Relaxed structures: β-Al1.5Ga0.5O3/β-AlGaO3 on β-Al0.75Ga1.25O3(001)

Each layer is strained to the substrate's lattice, and an alloy is one ordered cell. In a superlattice, the layers' middles were held while the interfaces relaxed.

A superlattice of the two layers (Al25Ga15O60), relaxed in r2SCAN:
100
Lattice="12.086 0 0 0 2.991 0 5.0325 0 27.4295" pbc="T T T"
O 1.749 0 0.632
O 7.863 1.496 0.622
Al 10.73 0 1.108
Ga 4.677 1.496 1.126
O 5.711 0 1.426
O 11.656 1.496 1.383
Al 7.569 0 1.73
Al 1.427 1.496 1.729
O 9.413 0 2.351
O 3.269 1.496 2.373
O 1.27 0 3.1
O 7.419 1.496 3.083
Al 3.118 0 3.716
Al 9.254 1.496 3.736
O 4.969 0 4.02
O 11.117 1.496 4.038
Al 12.03 0 4.325
Ga 6.001 1.496 4.312
O 2.818 1.496 4.825
O 8.965 0 4.858
O 12.405 0 6.045
O 6.466 1.496 6.078
Al 9.34 0 6.578
Ga 3.283 1.496 6.591
O 4.317 0 6.886
O 10.255 1.496 6.859
Al 6.173 0 7.188
Al 12.115 1.496 7.162
O 8.012 0 7.806
O 1.862 1.496 7.816
O 11.957 0 8.548
O 6.021 1.496 8.539
Al 1.709 0 9.167
Al 7.854 1.496 9.193
O 3.566 0 9.469
O 9.714 1.496 9.496
Al 10.629 0 9.772
Ga 4.598 1.496 9.761
O 7.57 0 10.316
O 13.502 1.496 10.274
O 11.014 0 11.489
O 5.056 1.496 11.526
Al 7.938 0 12.042
Ga 13.968 1.496 12.039
O 2.91 0 12.334
O 8.857 1.496 12.33
Al 4.756 0 12.631
Al 10.729 1.496 12.606
O 6.59 0 13.254
O 12.565 1.496 13.275
O 10.596 0 13.969
O 4.592 1.496 13.982
Al 12.414 0 14.629
Al 6.403 1.496 14.631
O 14.261 0 14.947
O 8.227 1.496 14.973
Ga 9.25 0 15.266
Ga 3.206 1.496 15.25
O 6.077 0 15.738
O 12.101 1.496 15.742
O 9.685 0 17.039
O 3.635 1.496 17.03
Ga 6.497 0 17.52
Ga 12.539 1.496 17.522
O 13.565 0 17.828
O 7.522 1.496 17.828
Al 15.401 0 18.14
Al 9.358 1.496 18.14
O 5.128 0 18.803
O 11.171 1.496 18.803
O 9.198 0 19.495
O 15.241 1.496 19.495
Al 11.011 0 20.158
Al 4.968 1.496 20.158
O 12.847 0 20.47
O 6.804 1.496 20.47
Ga 7.828 0 20.774
Ga 13.871 1.496 20.774
O 4.647 0 21.266
O 10.69 1.496 21.266
O 8.258 0 22.553
O 14.301 1.496 22.553
Ga 5.077 0 23.045
Ga 11.12 1.496 23.045
O 6.105 1.496 23.339
O 12.148 0 23.351
Al 13.989 0 23.661
Al 7.938 1.496 23.655
O 15.793 0 24.326
O 9.749 1.496 24.32
O 7.778 0 25.01
O 13.826 1.496 25.025
Al 9.585 0 25.672
Al 15.633 1.496 25.697
O 11.419 0 25.983
O 5.386 1.496 25.962
Ga 6.399 0 26.273
Ga 12.443 1.496 26.281
O 15.349 0 26.824
O 9.265 1.496 26.782
